Relaxed structures from a DFT study of interstitial H in amorphous InGaZnO4 of low density (5.24 g/cm³)

They can include metastable forms and reference structures, such as a clean host or a free molecule. Learned potentials proposed many of the starting structures, and made any amorphous part.

A periodic cell (Ga24HIn24O96Zn24, charge +1), relaxed in r2SCAN:
169
Lattice="13.4899 0 0 0 13.4899 0 0 0 13.4899" pbc="T T T"
In 4.871 2.896 0.076
Ga 0.124 4.153 0.074
O 11.605 8.3 0.068
O 10.088 11.306 0.34
O 5.578 0.825 0.444
Zn 8.17 12.068 0.54
O 9.438 2.499 0.593
O 7.176 10.422 0.63
In 7.5 1.786 0.776
O 2.978 2.179 0.785
Ga 7.702 7.426 0.873
O 7.938 5.601 0.988
O 0.494 9.159 1.408
In 3.83 0.223 1.499
O 2.582 6.622 1.511
O 10.759 4.697 1.601
O 8.435 0.122 1.719
O 6.194 3.166 1.736
Zn 0.728 6.15 1.662
Zn 11.561 0.39 1.844
O 0.653 4.105 1.824
Ga 12.325 8.448 1.763
O 3.262 10.421 1.794
Zn 2.329 8.684 1.951
Ga 10.053 3.09 2.235
Ga 10.344 11.021 2.208
Ga 7.375 10.046 2.391
O 7.882 8.225 2.515
O 12.725 6.873 2.643
H 8.18 13.37 2.619
O 11.446 2.03 2.739
In 1.868 2.698 2.709
O 5.558 6.335 2.723
O 10.999 9.36 2.688
In 7.055 4.737 2.764
O 11.52 12.268 2.845
O 2.482 0.713 2.987
Ga 11.393 5.658 3.017
O 8.713 11.071 3.005
In 3.554 5.824 3.245
O 5.749 9.823 3.204
O 8.634 3.318 3.308
Ga 4.183 10.882 3.313
O 4.601 12.693 3.269
O 3.527 8.007 3.517
Ga 5.451 8.01 3.49
O 3.393 3.787 3.567
Zn 9.566 8.406 3.622
O 10.329 6.698 4.174
O 0.558 2.17 4.261
Ga 12.287 2.68 4.29
O 11.988 4.492 4.332
Ga 3.606 0.367 4.408
Zn 12.041 11.761 4.577
O 7.374 5.27 4.758
O 3.359 10.483 4.881
Zn 8.658 3.649 5.161
O 4.426 1.754 5.263
O 5.679 7.972 5.333
O 3.798 5.6 5.363
Zn 3.317 8.631 5.36
O 8.735 8.836 5.438
Ga 3.895 3.563 5.463
Zn 8.821 6.413 5.544
O 11.818 1.439 5.566
O 0.152 12.201 5.552
In 0.44 0.745 5.8
Zn 2.126 11.52 5.921
In 11.694 5.953 6.007
O 11.454 10.586 5.952
O 2.731 13.358 5.966
In 5.742 5.905 6.126
O 9.903 4.879 6.191
Ga 7.106 8.616 6.348
O 5.507 3.883 6.499
Ga 10.23 9.354 6.525
O 2.42 3.664 6.607
O 8.748 2.546 6.715
Zn 2.04 5.66 6.676
O 2.512 7.668 6.714
O 0.039 5.803 6.815
Zn 10.425 1.407 6.854
Zn 4.27 0.829 7.031
O 7.49 6.856 7
O 10.923 7.717 6.983
Zn 13.096 10.945 7.118
O 1.468 10.439 7.338
O 6.145 0.728 7.588
In 6.817 2.745 7.622
O 0.588 1.485 7.66
O 6.469 9.569 7.737
Ga 9.789 4.105 7.875
Ga 1.772 8.77 7.961
Ga 1.982 2.641 8.058
O 9.58 10.098 8.091
O 10.224 0.042 8.156
Zn 10.559 11.745 8.339
O 10.988 2.747 8.429
O 5.191 6.656 8.543
O 3.464 1.67 8.579
O 8.07 4.334 8.628
Zn 13.369 6.381 8.614
O 10.808 5.508 8.676
O 2.123 5.724 8.739
O 0.214 8.291 8.781
O 12.314 11.153 8.849
Zn 10.472 7.432 8.867
Zn 5.092 8.851 8.921
Zn 12.89 2.256 8.986
Ga 6.854 0.086 9.139
In 7.204 6.265 9.073
In 7.94 9.73 9.324
Ga 3.551 6.638 9.354
O 3.163 8.557 9.355
O 5.865 3.13 9.549
O 7.624 11.966 9.521
O 1.077 3.168 9.573
O 8.682 7.635 9.607
O 8.093 1.36 9.75
In 10.199 1.23 9.899
Ga 4.585 1.917 10.001
In 12.705 9.635 10.113
O 5.39 0.257 10.318
Zn 11.19 4.619 10.306
O 13.005 5.623 10.409
O 6.327 8.801 10.383
O 12.19 1.292 10.538
In 7.725 3.287 10.605
In 1.478 4.891 10.616
O 11.122 8.302 10.663
O 9.866 3.226 11.045
O 7.538 5.501 11.072
Ga 8.473 12.181 11.131
O 3.02 6.391 11.173
Zn 2.21 8.353 11.181
O 10.151 12.897 11.194
Zn 9.038 6.838 11.384
O 8.619 10.331 11.383
O 0.352 8.541 11.556
O 3.892 2.229 11.683
O 10.573 5.764 11.931
In 12.365 7.005 11.982
O 12.068 10.712 12.044
O 5.207 10.919 12.166
In 5.44 12.989 12.233
Ga 12.631 1.445 12.26
In 6.665 9.385 12.327
O 1.568 10.952 12.332
O 0.951 0.987 12.38
O 1.539 3.852 12.417
In 10.25 9.425 12.439
Zn 1.526 12.745 12.42
Ga 2.285 2.211 12.519
O 7.554 13.036 12.463
O 6.886 3.097 12.566
Ga 11.196 12.241 12.555
In 6.631 5.252 12.883
O 8.612 8.082 12.881
O 3.111 8.615 12.893
O 12.251 3.088 12.984
In 10.31 4.029 13.011
Zn 0.194 9.805 13.082
In 3.837 6.763 13.238
In 3.463 10.626 13.223
O 3.415 12.824 13.172
O 4.655 4.923 13.252
O 13.454 5.944 13.363
O 6.035 7.494 13.377
O 11.971 0.148 13.452

A periodic cell (Ga24HIn24O96Zn24, charge +1), relaxed in HSE06:
169
Lattice="13.4899 0 0 0 13.4899 0 0 0 13.4899" pbc="T T T"
In 4.868 2.919 0.051
Ga 0.113 4.139 0.059
O 11.597 8.3 0.066
O 5.568 0.853 0.421
O 10.093 11.323 0.361
O 9.413 2.504 0.585
O 7.212 10.412 0.641
Zn 8.174 12.081 0.551
In 7.475 1.815 0.789
O 2.986 2.201 0.769
Ga 7.701 7.442 0.858
O 7.921 5.618 0.972
O 0.479 9.163 1.409
In 3.843 0.253 1.489
O 2.586 6.613 1.516
O 10.752 4.673 1.605
Zn 0.73 6.129 1.638
O 8.351 0.141 1.734
O 6.175 3.191 1.725
O 0.657 4.084 1.8
Ga 12.321 8.439 1.758
O 3.253 10.424 1.807
Zn 11.629 0.363 1.856
Zn 2.317 8.691 1.95
Ga 10.05 3.064 2.223
Ga 10.347 11.018 2.22
Ga 7.388 10.044 2.401
O 7.9 8.229 2.501
O 12.724 6.858 2.617
H 8.107 13.397 2.634
O 11.439 2.007 2.738
In 1.867 2.706 2.711
In 7.075 4.743 2.733
O 5.563 6.336 2.744
O 11 9.354 2.684
O 11.542 12.244 2.857
O 2.513 0.744 2.973
Ga 11.406 5.637 3.008
O 8.717 11.074 3.015
In 3.564 5.826 3.239
O 5.747 9.825 3.181
O 8.627 3.3 3.287
Ga 4.186 10.893 3.311
O 4.597 12.704 3.251
O 3.522 8 3.514
Ga 5.436 8.022 3.484
O 3.357 3.808 3.579
Zn 9.578 8.379 3.613
O 0.547 2.135 4.239
O 10.364 6.684 4.173
Ga 12.284 2.664 4.281
O 11.997 4.476 4.325
Ga 3.621 0.382 4.399
Zn 12.069 11.718 4.585
O 7.427 5.282 4.708
O 3.367 10.483 4.874
Zn 8.67 3.645 5.141
O 4.422 1.769 5.266
O 3.835 5.607 5.346
O 5.708 7.966 5.312
Zn 3.29 8.63 5.348
O 8.745 8.792 5.45
Ga 3.897 3.576 5.466
O 11.816 1.441 5.569
Zn 8.856 6.423 5.565
O 0.163 12.204 5.565
In 0.417 0.741 5.795
Zn 2.151 11.525 5.936
In 5.8 5.879 6.004
In 11.701 5.939 5.993
O 11.478 10.546 5.96
O 2.763 13.353 5.95
O 9.916 4.867 6.19
Ga 7.108 8.596 6.357
O 5.539 3.891 6.47
Ga 10.237 9.335 6.531
O 2.44 3.693 6.621
O 8.732 2.544 6.699
Zn 2.04 5.678 6.701
O 2.493 7.682 6.716
O 0.025 5.809 6.816
Zn 10.407 1.397 6.854
Zn 4.274 0.813 7.03
O 7.457 6.82 6.992
O 10.903 7.686 6.977
Zn 13.119 10.93 7.138
O 1.494 10.445 7.352
O 6.15 0.731 7.602
O 0.606 1.487 7.637
In 6.813 2.742 7.612
O 6.482 9.55 7.738
Ga 9.783 4.091 7.871
Ga 1.987 2.647 8.05
Ga 1.784 8.779 7.984
O 9.575 10.09 8.083
O 10.231 0.035 8.165
Zn 10.565 11.735 8.335
O 10.977 2.735 8.423
O 3.466 1.677 8.573
O 8.063 4.31 8.624
Zn 13.377 6.409 8.612
O 10.765 5.494 8.691
O 5.198 6.701 8.692
O 2.122 5.752 8.766
O 0.206 8.317 8.774
Zn 10.432 7.413 8.862
O 12.315 11.137 8.86
Zn 12.894 2.234 8.969
Zn 5.11 8.834 8.955
In 7.201 6.226 9.059
Ga 6.856 0.091 9.154
In 7.941 9.748 9.325
Ga 3.538 6.654 9.419
O 3.147 8.567 9.384
O 5.879 3.102 9.541
O 1.064 3.191 9.539
O 7.638 11.977 9.525
O 8.64 7.628 9.595
O 8.1 1.347 9.782
In 10.201 1.229 9.896
Ga 4.585 1.91 9.996
In 12.679 9.619 10.117
O 5.384 0.251 10.328
Zn 11.172 4.631 10.316
O 12.993 5.64 10.405
O 6.335 8.925 10.411
O 12.184 1.3 10.534
In 7.724 3.274 10.607
In 1.448 4.893 10.609
O 11.106 8.291 10.666
O 9.857 3.223 11.049
O 7.538 5.488 11.063
Ga 8.482 12.188 11.135
O 2.972 6.395 11.212
Zn 2.193 8.375 11.216
O 10.147 12.924 11.225
Zn 9.029 6.838 11.377
O 8.654 10.345 11.381
O 0.325 8.544 11.558
O 3.886 2.253 11.667
O 10.564 5.753 11.947
In 12.349 7.002 11.988
O 12.047 10.711 12.046
Ga 12.643 1.432 12.25
O 5.202 10.933 12.242
In 5.439 12.988 12.238
O 0.964 0.988 12.35
In 6.673 9.415 12.349
O 1.577 10.95 12.342
O 1.511 3.839 12.389
In 10.25 9.425 12.441
Zn 1.558 12.749 12.397
Ga 2.288 2.217 12.512
O 7.54 13.009 12.462
O 6.879 3.116 12.565
Ga 11.189 12.242 12.567
In 6.632 5.269 12.865
O 8.617 8.088 12.872
O 3.114 8.619 12.921
O 12.244 3.067 12.982
In 10.313 4.008 13.006
Zn 0.18 9.818 13.079
O 4.667 4.944 13.232
In 3.829 6.767 13.241
In 3.451 10.632 13.249
O 3.419 12.832 13.187
O 13.434 5.924 13.351
O 6.04 7.507 13.368
O 12.008 0.132 13.451

A periodic cell (Ga24HIn24O96Zn24, charge -1), relaxed in r2SCAN:
169
Lattice="13.4899 0 0 0 13.4899 0 0 0 13.4899" pbc="T T T"
In 4.969 2.863 0.074
Ga 0.083 4.137 0.054
O 11.67 8.344 0.075
O 10.125 11.204 0.319
O 5.617 0.751 0.451
O 7.227 10.489 0.64
Zn 8.209 12.125 0.561
O 9.458 2.604 0.654
In 7.587 1.687 0.844
O 3.034 2.174 0.818
O 8.006 5.511 0.973
Ga 8.557 7.256 1.184
O 0.621 9.148 1.315
In 3.86 0.207 1.515
O 2.576 6.551 1.497
O 8.775 0.125 1.564
O 10.786 4.822 1.626
Zn 0.745 6.087 1.651
Zn 10.724 0.437 1.799
O 6.221 3.005 1.813
O 0.617 4.049 1.8
Ga 12.48 8.466 1.75
O 3.311 10.431 1.782
H 9.924 7.541 1.886
Zn 2.436 8.646 1.864
Ga 10.464 10.952 2.158
Ga 10.09 3.23 2.275
Ga 7.352 9.91 2.336
O 7.386 8.039 2.437
O 11.377 2.038 2.726
In 1.832 2.649 2.7
In 7.05 4.647 2.742
O 12.819 6.887 2.657
O 5.515 6.092 2.792
O 11.442 9.519 2.82
O 11.3 12.381 2.881
O 2.455 0.674 2.977
O 8.968 10.33 3.049
Ga 11.435 5.747 3.06
In 3.525 5.787 3.246
O 8.661 3.347 3.35
Ga 5.642 7.906 3.314
O 5.787 9.864 3.278
Ga 4.221 10.854 3.32
O 4.583 12.687 3.299
O 3.671 7.971 3.404
O 3.307 3.756 3.612
Zn 9.848 8.629 3.715
Ga 12.242 2.655 4.25
O 0.526 2.171 4.275
O 11.936 4.488 4.338
O 10.468 6.835 4.276
Ga 3.559 0.334 4.415
Zn 11.965 11.738 4.51
O 7.452 5.319 4.722
O 3.343 10.427 4.86
Zn 8.68 3.713 5.19
O 5.696 7.924 5.237
O 4.371 1.719 5.286
Zn 3.496 8.543 5.285
O 3.768 5.58 5.384
Ga 3.857 3.532 5.474
Zn 8.833 6.517 5.538
O 8.746 8.706 5.545
O 0.091 12.174 5.492
O 11.788 1.457 5.581
In 0.38 0.716 5.783
O 11.401 10.55 5.918
Zn 2.086 11.466 5.852
In 5.778 5.85 5.984
In 11.69 5.98 6.036
O 2.682 13.313 5.965
O 9.874 4.957 6.237
O 5.526 3.847 6.444
Ga 7.045 8.566 6.357
O 2.413 3.648 6.647
Ga 10.223 9.337 6.613
O 8.746 2.59 6.739
Zn 2.055 5.672 6.673
O 2.553 7.698 6.674
O 0.046 5.811 6.809
Zn 10.409 1.427 6.874
Zn 4.242 0.796 7.04
O 7.398 6.808 7.028
O 10.992 7.745 7.091
Zn 13.041 10.929 7.058
O 1.42 10.458 7.319
O 6.12 0.721 7.612
O 0.547 1.442 7.659
In 6.803 2.738 7.657
O 6.419 9.541 7.732
Ga 9.747 4.112 7.9
Ga 1.773 8.787 7.905
Ga 1.945 2.593 8.058
O 9.549 10.127 8.136
O 10.187 0.067 8.177
Zn 10.521 11.776 8.406
O 10.964 2.753 8.459
O 3.421 1.615 8.596
Zn 13.395 6.396 8.614
O 5.141 6.676 8.65
O 8.025 4.317 8.665
O 10.761 5.488 8.724
O 2.072 5.725 8.733
O 0.221 8.304 8.745
O 12.287 11.149 8.804
Zn 10.454 7.401 8.925
Zn 12.855 2.208 9.006
Zn 5.076 8.812 8.969
In 7.148 6.24 9.092
Ga 6.834 0.08 9.169
In 7.898 9.711 9.335
Ga 3.485 6.644 9.375
O 3.116 8.567 9.361
O 7.607 11.951 9.506
O 1.04 3.14 9.564
O 5.808 3.108 9.569
O 8.643 7.616 9.607
O 8.048 1.391 9.746
In 10.153 1.243 9.935
Ga 4.545 1.874 10.021
In 12.685 9.639 10.073
O 5.359 0.215 10.333
Zn 11.178 4.587 10.332
O 12.979 5.62 10.402
O 6.315 8.849 10.415
O 12.154 1.282 10.578
In 1.433 4.853 10.616
In 7.656 3.301 10.676
O 11.113 8.301 10.666
O 9.822 3.237 11.062
O 7.496 5.502 11.099
Ga 8.456 12.102 11.126
O 10.133 12.826 11.128
O 2.919 6.376 11.17
Zn 2.182 8.388 11.174
Zn 8.986 6.835 11.385
O 8.619 10.265 11.382
O 0.32 8.544 11.508
O 3.871 2.185 11.705
O 10.55 5.802 11.941
In 12.365 7.01 11.983
O 12.076 10.724 11.995
O 5.201 10.851 12.221
Ga 12.55 1.436 12.328
O 1.555 10.987 12.26
In 5.438 12.922 12.251
O 1.522 3.832 12.423
In 6.637 9.261 12.436
In 10.251 9.402 12.436
O 7.536 12.982 12.416
O 0.897 1.012 12.489
Ga 11.183 12.237 12.532
Zn 1.506 12.776 12.453
Ga 2.289 2.202 12.589
O 6.928 3.122 12.646
O 12.19 3.143 12.919
In 6.572 5.481 12.947
O 8.588 8.027 12.95
O 2.953 8.602 12.95
In 10.236 4.088 13.021
Zn 0.201 9.818 13.027
O 5.751 7.445 13.127
In 3.749 6.713 13.177
In 3.419 10.609 13.209
O 3.397 12.818 13.182
O 4.637 4.866 13.277
O 13.457 5.935 13.347
O 11.783 0.186 13.463

A periodic cell (Ga24HIn24O96Zn24, charge -1), relaxed in HSE06:
169
Lattice="13.4899 0 0 0 13.4899 0 0 0 13.4899" pbc="T T T"
Ga 0.087 4.122 0.037
In 4.972 2.87 0.054
O 11.645 8.325 0.074
O 10.132 11.205 0.334
O 5.618 0.76 0.436
Zn 8.216 12.133 0.55
O 9.431 2.63 0.638
O 7.253 10.483 0.648
In 7.578 1.697 0.845
O 3.044 2.188 0.803
O 7.959 5.531 0.966
Ga 8.525 7.265 1.172
O 0.601 9.152 1.31
In 3.873 0.232 1.507
O 2.581 6.543 1.504
O 8.768 0.144 1.553
O 10.766 4.82 1.631
Zn 0.746 6.069 1.626
Ga 12.47 8.454 1.739
Zn 10.726 0.421 1.816
O 6.215 3.009 1.796
O 0.632 4.032 1.774
O 3.291 10.438 1.799
H 9.893 7.525 1.897
Zn 2.424 8.65 1.856
Ga 10.457 10.939 2.168
Ga 10.073 3.227 2.26
Ga 7.347 9.918 2.346
O 7.346 8.051 2.406
O 12.82 6.875 2.632
O 11.354 2.04 2.725
In 1.834 2.656 2.702
In 7.057 4.639 2.716
O 11.436 9.505 2.81
O 5.524 6.076 2.873
O 11.287 12.362 2.9
O 2.486 0.705 2.968
Ga 11.443 5.738 3.054
O 8.964 10.318 3.06
In 3.525 5.793 3.248
O 8.644 3.322 3.331
Ga 5.633 7.92 3.315
O 5.778 9.88 3.27
Ga 4.215 10.868 3.322
O 4.581 12.699 3.283
O 3.674 7.968 3.399
O 3.275 3.777 3.626
Zn 9.858 8.618 3.718
Ga 12.235 2.65 4.237
O 0.511 2.144 4.251
O 11.948 4.483 4.33
O 10.498 6.828 4.281
Ga 3.577 0.351 4.407
Zn 11.974 11.72 4.524
O 7.506 5.322 4.678
O 3.345 10.431 4.857
Zn 8.693 3.703 5.17
O 5.712 7.931 5.227
O 4.37 1.733 5.291
Zn 3.492 8.547 5.28
O 3.782 5.591 5.377
Ga 3.857 3.543 5.477
O 0.092 12.187 5.507
O 11.782 1.465 5.577
Zn 8.858 6.512 5.554
O 8.75 8.679 5.564
In 0.351 0.721 5.775
In 5.814 5.832 5.857
O 11.415 10.526 5.931
Zn 2.107 11.474 5.871
In 11.698 5.973 6.027
O 2.718 13.308 5.952
O 9.893 4.94 6.232
O 5.548 3.861 6.411
Ga 7.045 8.543 6.374
Ga 10.229 9.323 6.622
O 8.73 2.586 6.725
O 2.43 3.668 6.66
Zn 2.064 5.691 6.69
O 2.551 7.719 6.685
O 0.04 5.824 6.806
Zn 10.392 1.419 6.87
Zn 4.247 0.776 7.039
O 7.358 6.768 7.013
O 10.98 7.723 7.091
Zn 13.06 10.925 7.077
O 1.442 10.471 7.337
O 6.128 0.727 7.622
O 0.564 1.442 7.636
In 6.79 2.741 7.635
O 6.436 9.517 7.747
Ga 9.742 4.096 7.891
Ga 1.79 8.804 7.929
Ga 1.953 2.594 8.051
O 9.55 10.119 8.133
O 10.203 0.063 8.183
O 10.96 2.744 8.448
Zn 10.527 11.767 8.399
O 3.424 1.616 8.592
Zn 13.413 6.426 8.608
O 8.018 4.291 8.655
O 10.713 5.479 8.732
O 0.224 8.331 8.746
O 2.082 5.749 8.754
O 5.158 6.718 8.81
O 12.288 11.136 8.819
Zn 10.419 7.39 8.924
Zn 12.864 2.19 8.992
Zn 5.096 8.815 9.024
In 7.153 6.198 9.07
Ga 6.842 0.087 9.179
In 7.908 9.727 9.342
Ga 3.476 6.665 9.434
O 3.108 8.581 9.394
O 1.034 3.16 9.532
O 7.629 11.965 9.5
O 5.824 3.077 9.556
O 8.601 7.609 9.599
O 8.064 1.374 9.779
In 10.163 1.242 9.93
Ga 4.549 1.862 10.015
In 12.664 9.625 10.08
O 5.359 0.204 10.339
Zn 11.164 4.599 10.329
O 12.973 5.634 10.392
O 6.324 8.988 10.456
O 12.155 1.293 10.575
In 1.411 4.856 10.604
In 7.66 3.282 10.672
O 11.103 8.29 10.667
O 9.822 3.232 11.057
O 7.499 5.481 11.086
Ga 8.472 12.11 11.119
O 2.877 6.378 11.206
Zn 2.166 8.407 11.212
O 10.136 12.855 11.156
Zn 8.974 6.832 11.381
O 8.676 10.284 11.368
O 0.296 8.545 11.513
O 3.872 2.194 11.691
O 10.544 5.792 11.947
In 12.352 7.006 11.985
O 12.064 10.72 12.002
Ga 12.562 1.419 12.322
O 5.191 10.863 12.299
O 1.57 10.982 12.262
In 5.438 12.916 12.253
O 1.507 3.818 12.391
In 10.252 9.401 12.44
Zn 1.537 12.778 12.434
O 7.525 12.956 12.405
O 0.91 1.011 12.463
In 6.626 9.274 12.467
Ga 11.179 12.232 12.543
Ga 2.296 2.204 12.58
O 6.916 3.12 12.631
O 12.194 3.12 12.925
In 6.565 5.481 12.915
O 8.583 8.033 12.943
In 10.259 4.067 13.003
O 2.961 8.604 12.982
Zn 0.193 9.833 13.023
O 5.744 7.438 13.095
In 3.747 6.713 13.18
In 3.406 10.616 13.239
O 3.401 12.825 13.198
O 4.645 4.875 13.279
O 13.441 5.914 13.331
O 11.809 0.17 13.463

A periodic cell (Ga24HIn24O96Zn24, charge -1), relaxed in r2SCAN:
169
Lattice="13.4899 0 0 0 13.4899 0 0 0 13.4899" pbc="T T T"
In 4.834 2.808 0.027
O 11.544 8.208 0.033
O 11.7 0.168 0.076
Ga 0.154 4.133 0.1
O 10.077 11.208 0.333
O 5.544 0.772 0.501
In 7.578 1.633 0.641
O 9.306 2.819 0.56
Zn 8.229 12.163 0.552
O 7.149 10.589 0.651
O 2.979 2.158 0.804
Ga 7.516 7.442 0.843
O 7.954 5.683 1.032
O 0.534 9.143 1.259
In 3.682 0.141 1.42
O 6.356 3.309 1.444
O 2.607 6.561 1.428
O 8.782 0.197 1.531
O 10.807 4.849 1.589
Zn 0.733 6.163 1.622
Ga 12.376 8.446 1.67
Zn 2.407 8.658 1.721
O 3.226 10.482 1.683
Zn 10.72 0.455 1.875
O 0.654 4.12 1.854
Ga 9.984 3.31 2.201
Ga 10.393 10.982 2.19
Ga 7.276 10.089 2.371
O 7.528 8.197 2.536
O 12.776 6.916 2.634
O 11.256 2.12 2.742
In 1.827 2.68 2.725
O 5.51 6.269 2.687
O 11.166 9.389 2.667
In 7.026 4.777 2.774
O 11.301 12.371 2.916
O 2.4 0.694 2.981
Ga 11.354 5.813 3.053
O 8.848 10.567 3.116
In 3.522 5.847 3.219
O 5.686 9.908 3.244
O 4.52 12.685 3.19
O 8.583 3.439 3.318
Ga 4.087 10.875 3.254
O 3.595 8.021 3.4
Ga 5.568 8.009 3.396
O 3.364 3.797 3.55
Zn 9.505 8.631 3.586
O 10.171 6.857 4.045
Ga 12.182 2.767 4.223
O 0.464 2.238 4.274
Ga 3.582 0.357 4.358
O 11.894 4.598 4.369
Zn 11.936 11.853 4.592
O 7.299 5.344 4.775
O 3.197 10.452 4.78
O 4.409 1.76 5.196
Zn 8.583 3.736 5.16
O 5.655 7.983 5.282
Zn 3.321 8.594 5.254
Ga 3.853 3.553 5.431
O 3.735 5.62 5.354
Zn 8.761 6.548 5.473
O 8.678 8.795 5.521
O 11.743 1.604 5.6
O 0.067 12.301 5.573
In 0.261 0.859 5.85
Zn 2.067 11.541 5.884
O 11.386 10.641 5.972
O 2.858 13.277 5.951
In 5.687 5.93 6.132
O 9.782 4.992 6.17
In 11.649 5.917 6.186
Ga 7.024 8.612 6.389
O 5.437 3.902 6.48
Ga 10.195 9.371 6.547
O 2.365 3.654 6.57
Zn 2.038 5.684 6.64
O 8.657 2.62 6.694
O 2.536 7.708 6.698
O 0.063 5.839 6.814
Zn 10.388 1.557 6.932
Zn 4.337 0.731 6.951
O 10.937 7.769 7.01
O 7.392 6.867 7.061
Zn 13.044 11 7.107
O 1.411 10.467 7.309
O 6.208 0.694 7.524
In 6.734 2.753 7.596
O 0.732 1.352 7.747
Ga 9.651 4.189 7.847
O 6.401 9.588 7.769
Ga 1.761 8.806 7.928
Ga 2.059 2.628 8.039
O 10.415 0.087 8.146
O 9.555 10.117 8.122
Zn 10.528 11.763 8.355
O 3.589 1.677 8.457
O 10.796 2.881 8.485
O 7.975 4.394 8.643
O 10.838 5.556 8.564
Zn 13.461 6.375 8.641
O 5.124 6.65 8.593
O 2.093 5.657 8.742
O 0.224 8.295 8.769
Zn 10.453 7.442 8.903
O 12.31 11.186 8.864
Zn 5.046 8.846 8.967
Ga 6.891 0.097 9.108
In 7.122 6.287 9.168
In 7.911 9.72 9.343
Ga 3.478 6.636 9.377
O 3.114 8.556 9.37
O 5.873 3.073 9.543
O 7.643 11.96 9.483
Zn 0.431 1.115 9.653
O 8.187 1.308 9.702
O 8.653 7.613 9.655
O 1.463 2.901 9.77
In 10.357 1.263 9.892
Ga 4.565 1.879 9.987
Zn 11.288 4.408 10.061
In 12.71 9.649 10.101
H 1.543 13.368 10.179
O 5.411 0.233 10.271
O 13.034 5.497 10.364
O 6.308 8.775 10.405
In 7.789 3.22 10.535
In 1.505 4.769 10.64
O 11.12 8.334 10.628
O 12.32 1.201 10.697
O 9.93 3.178 11.047
Ga 8.477 12.209 11.098
O 10.173 12.868 11.149
O 7.527 5.419 11.18
O 2.975 6.376 11.185
Zn 2.174 8.339 11.238
O 8.596 10.348 11.385
Zn 8.964 6.803 11.454
O 0.309 8.508 11.539
O 3.845 2.104 11.681
Zn 1.654 12.783 11.716
O 10.576 5.778 11.79
In 12.351 6.961 11.923
O 12.064 10.72 12.047
O 1.583 10.944 12.1
O 5.188 10.939 12.105
In 5.424 13.016 12.214
In 6.653 9.455 12.345
O 6.867 2.793 12.402
In 10.231 9.396 12.432
O 7.537 13.058 12.42
Ga 12.605 1.354 12.49
Ga 2.227 2.102 12.544
O 1.578 3.8 12.473
Ga 11.162 12.234 12.578
O 0.898 0.882 12.681
In 10.425 4.106 12.943
O 8.523 8.117 12.905
O 12.27 3.075 13.041
In 6.824 4.819 13.046
O 3.075 8.589 12.959
Zn 0.225 9.896 12.997
O 3.373 12.855 13.005
O 4.772 4.87 13.1
In 3.399 10.662 13.1
In 3.955 6.73 13.191
O 13.445 5.912 13.323
O 5.89 7.723 13.458
